Relaxed structures: P63mc KSnAs(10-10) on P4mm BaTiO3(100)

1 cell of KSnAs(10-10) on 3 of BaTiO3(100), with [1-210] along [010]; the film is strained by −3.5% and −4.5% in the plane and +3.3% along its normal. The learned potential PET-MAD placed the film on the substrate, for up to three pairs of terminations. DFT then relaxed up to 6 Å on each side of the interface, with the rest of the substrate held and the rest of the film rigid, and the same atoms of each slab alone.

The interface (14 As, 15 Ba, 14 K, 45 O, 14 Sn and 15 Ti atoms), relaxed in r2SCAN+rVV10:
117
Lattice="3.9762 0 0 0 12.1137 0 0 0 60.48" pbc="T T F"
O 1.981 1.968 7.712
O 1.981 6.006 7.712
O 1.981 10.044 7.712
Ba 0.01 0.02 7.757
Ba 0.01 4.058 7.757
Ba 0.01 8.096 7.757
O 3.968 1.98 9.623
Ti 2.004 2.074 9.605
O 1.986 3.969 9.615
O 3.968 6.018 9.623
Ti 2.004 6.112 9.605
O 1.986 8.007 9.615
O 3.968 10.056 9.623
Ti 2.004 10.15 9.605
O 1.986 12.045 9.615
Ba 0.004 0.014 11.662
O 1.986 1.972 11.652
Ba 0.004 4.052 11.662
O 1.986 6.01 11.652
Ba 0.004 8.089 11.662
O 1.986 10.048 11.652
O 0 1.974 13.623
Ti 1.988 2.087 13.623
O 1.988 3.953 13.623
O 0 6.012 13.623
Ti 1.988 6.125 13.623
O 1.988 7.991 13.623
O 0 10.05 13.623
Ti 1.988 10.163 13.623
O 1.988 12.029 13.623
Ba 0 0.013 15.611
O 1.988 1.974 15.611
Ba 0 4.051 15.611
O 1.988 6.012 15.611
Ba 0 8.088 15.611
O 1.988 10.05 15.611
O 0 1.974 17.599
Ti 1.988 2.087 17.599
O 1.988 3.953 17.599
O 0 6.012 17.599
Ti 1.988 6.125 17.599
O 1.988 7.991 17.599
O 0 10.05 17.599
Ti 1.988 10.163 17.599
O 1.988 12.029 17.599
Ba 0 0.013 19.587
O 1.988 1.974 19.587
Ba 0 4.051 19.587
O 1.988 6.012 19.587
Ba 0 8.088 19.587
O 1.988 10.05 19.587
Ti 1.938 2.06 21.514
Ti 1.972 6.088 21.503
Ti 1.939 10.152 21.541
O 0.032 1.971 21.59
O 1.997 3.962 21.581
O 0.013 5.996 21.596
O 2 7.969 21.595
O 0.043 10.04 21.587
O 2.005 12.038 21.595
O 2.009 2.026 23.588
Ba 3.95 4.038 23.582
Ba 3.964 8.002 23.571
O 2.037 10.054 23.572
Ba 3.963 12.08 23.647
O 2 6.006 23.675
Ti 1.888 2.05 25.408
Ti 1.921 9.892 25.441
O 0.085 2.099 25.517
Ti 1.911 5.928 25.516
O 0.092 10.046 25.541
O 2.057 0.13 25.633
O 2.047 4.056 25.692
O 0.094 6.082 25.688
O 2.045 8.086 25.664
K 0.037 8.218 27.636
Sn 2.137 11.614 27.706
K 2.158 3.566 28.553
As 0.144 0.946 28.657
As 2.054 6.633 29.52
Sn 0.073 5.516 30.846
Sn 0.112 11.564 30.908
K 2.092 8.878 31.826
As 2.097 0.793 32.062
K 0.102 2.921 33.278
As 0.102 6.813 33.282
Sn 2.09 11.586 34.424
Sn 2.089 5.528 34.539
As 0.102 0.757 35.682
K 0.103 8.978 35.69
K 2.09 2.921 36.962
As 2.09 6.813 36.967
Sn 0.102 11.586 38.109
Sn 0.101 5.528 38.224
As 2.09 0.757 39.367
K 2.091 8.978 39.375
K 0.102 2.921 40.647
As 0.102 6.813 40.651
Sn 2.09 11.586 41.794
Sn 2.089 5.528 41.909
As 0.102 0.757 43.052
K 0.103 8.978 43.059
K 2.09 2.921 44.332
As 2.09 6.813 44.336
Sn 0.102 11.586 45.479
Sn 0.101 5.528 45.594
As 2.09 0.757 46.737
K 2.091 8.978 46.744
As 0.099 6.823 48.028
K 0.104 2.794 48.13
Sn 2.089 5.462 49.201
Sn 2.089 11.576 49.162
As 0.1 0.544 50.499
K 0.1 9.152 50.767
As 2.087 6.726 51.665
K 2.092 2.536 51.94
Sn 0.1 5.419 52.788

The strained slab of P63mc KSnAs(10-10) alone (14 As, 14 K and 14 Sn atoms), relaxed in r2SCAN+rVV10:
42
Lattice="3.9762 0 0 0 12.1137 0 0 0 38.4" pbc="T T F"
K 0.084 8.252 6.784
Sn 2.072 11.203 6.762
As 0.085 0.78 7.128
K 2.071 3.052 8.197
As 2.073 6.449 8.379
Sn 0.091 11.521 9.545
Sn 0.085 5.432 9.76
K 2.082 8.837 10.657
As 2.08 0.735 10.818
K 0.096 2.892 12.12
As 0.096 6.784 12.124
Sn 2.084 11.557 13.267
Sn 2.083 5.5 13.382
As 0.096 0.729 14.525
K 0.097 8.949 14.533
K 2.084 2.892 15.805
As 2.084 6.784 15.809
Sn 0.096 11.557 16.952
Sn 0.095 5.5 17.067
As 2.084 0.729 18.21
K 2.085 8.949 18.217
K 0.096 2.892 19.49
As 0.096 6.784 19.494
Sn 2.084 11.557 20.637
Sn 2.083 5.5 20.752
As 0.096 0.729 21.895
K 0.097 8.949 21.902
K 2.084 2.892 23.174
As 2.084 6.784 23.179
Sn 0.096 11.557 24.321
Sn 0.095 5.5 24.436
As 2.084 0.729 25.579
K 2.085 8.949 25.587
As 0.093 6.794 26.87
K 0.098 2.765 26.972
Sn 2.083 5.433 28.043
Sn 2.083 11.547 28.004
As 0.094 0.515 29.341
K 0.094 9.123 29.61
As 2.081 6.697 30.507
K 2.087 2.508 30.783
Sn 0.093 5.391 31.631

The interface (14 As, 15 Ba, 14 K, 45 O, 14 Sn and 15 Ti atoms), relaxed in r2SCAN+rVV10:
117
Lattice="3.9762 0 0 0 12.1137 0 0 0 60.48" pbc="T T F"
O 0.096 1.929 7.583
O 2.035 3.887 7.605
O 0.096 5.967 7.583
O 2.035 7.925 7.605
O 0.096 10.005 7.583
O 2.035 11.963 7.605
Ti 1.912 2.096 7.715
Ti 1.912 6.134 7.715
Ti 1.912 10.172 7.715
Ba 3.957 0.009 9.516
Ba 3.957 4.047 9.516
Ba 3.957 8.085 9.516
O 2.011 1.966 9.596
O 2.011 6.004 9.596
O 2.011 10.042 9.596
O 0.048 1.962 11.583
Ti 1.919 2.101 11.601
O 2.007 3.935 11.586
O 0.048 6 11.583
Ti 1.919 6.139 11.601
O 2.007 7.973 11.586
O 0.048 10.038 11.583
Ti 1.919 10.177 11.601
O 2.007 12.011 11.586
Ba 0 0.013 13.569
O 1.988 1.974 13.569
Ba 0 4.051 13.569
O 1.988 6.012 13.569
Ba 0 8.088 13.569
O 1.988 10.05 13.569
O 0 1.974 15.557
Ti 1.988 2.087 15.557
O 1.988 3.953 15.557
O 0 6.012 15.557
Ti 1.988 6.125 15.557
O 1.988 7.991 15.557
O 0 10.05 15.557
Ti 1.988 10.163 15.557
O 1.988 12.029 15.557
Ba 0 0.013 17.545
O 1.988 1.974 17.545
Ba 0 4.051 17.545
O 1.988 6.012 17.545
Ba 0 8.088 17.545
O 1.988 10.05 17.545
O 0 1.974 19.533
Ti 1.988 2.087 19.533
O 1.988 3.953 19.533
O 0 6.012 19.533
Ti 1.988 6.125 19.533
O 1.988 7.991 19.533
O 0 10.05 19.533
Ti 1.988 10.163 19.533
O 1.988 12.029 19.533
Ba 3.972 0.002 21.5
O 1.992 1.977 21.49
Ba 3.972 4.001 21.505
Ba 3.972 8.131 21.511
O 1.992 10.045 21.493
O 1.991 6.02 21.558
O 0.014 1.961 23.519
O 1.993 3.984 23.532
Ti 1.959 6.103 23.474
O 1.993 7.982 23.535
O 0.015 10.084 23.52
O 1.995 12.07 23.535
Ti 1.964 2.002 23.564
O 0.018 6.013 23.566
Ti 1.962 10.18 23.577
Ba 3.969 3.975 25.326
O 1.997 1.967 25.423
Ba 3.969 8.111 25.434
O 1.998 10.074 25.425
O 1.997 6.06 25.586
Ba 3.959 12.102 25.595
Sn 1.99 5.608 27.677
As 0.002 7.117 28.588
K 0.004 2.833 28.771
As 1.992 0.602 29.571
K 1.991 9.374 29.62
Sn 0.004 5.735 30.991
Sn 0.004 11.714 31.042
K 1.992 2.981 32.074
As 1.992 7.081 32.143
As 0.004 0.985 33.436
K 0.004 9.207 33.432
Sn 1.992 5.758 34.579
Sn 1.991 11.814 34.694
K 0.005 3.15 35.844
As 0.004 7.043 35.837
As 1.992 0.985 37.121
K 1.992 9.207 37.117
Sn 0.004 5.758 38.264
Sn 0.003 11.814 38.379
K 1.993 3.15 39.529
As 1.992 7.043 39.522
As 0.004 0.985 40.806
K 0.004 9.207 40.801
Sn 1.992 5.758 41.948
Sn 1.991 11.814 42.063
K 0.005 3.15 43.214
As 0.004 7.043 43.206
As 1.992 0.985 44.491
K 1.992 9.207 44.486
Sn 0.004 5.758 45.633
Sn 0.003 11.814 45.748
K 1.993 3.15 46.899
As 1.992 7.043 46.891
As 0.001 0.995 48.182
K 0.006 9.08 48.284
Sn 1.991 5.748 49.316
Sn 1.991 11.748 49.355
As 0.002 6.829 50.653
K 0.002 3.324 50.922
As 1.989 0.897 51.819
K 1.995 8.822 52.095
Sn 0.002 11.705 52.943
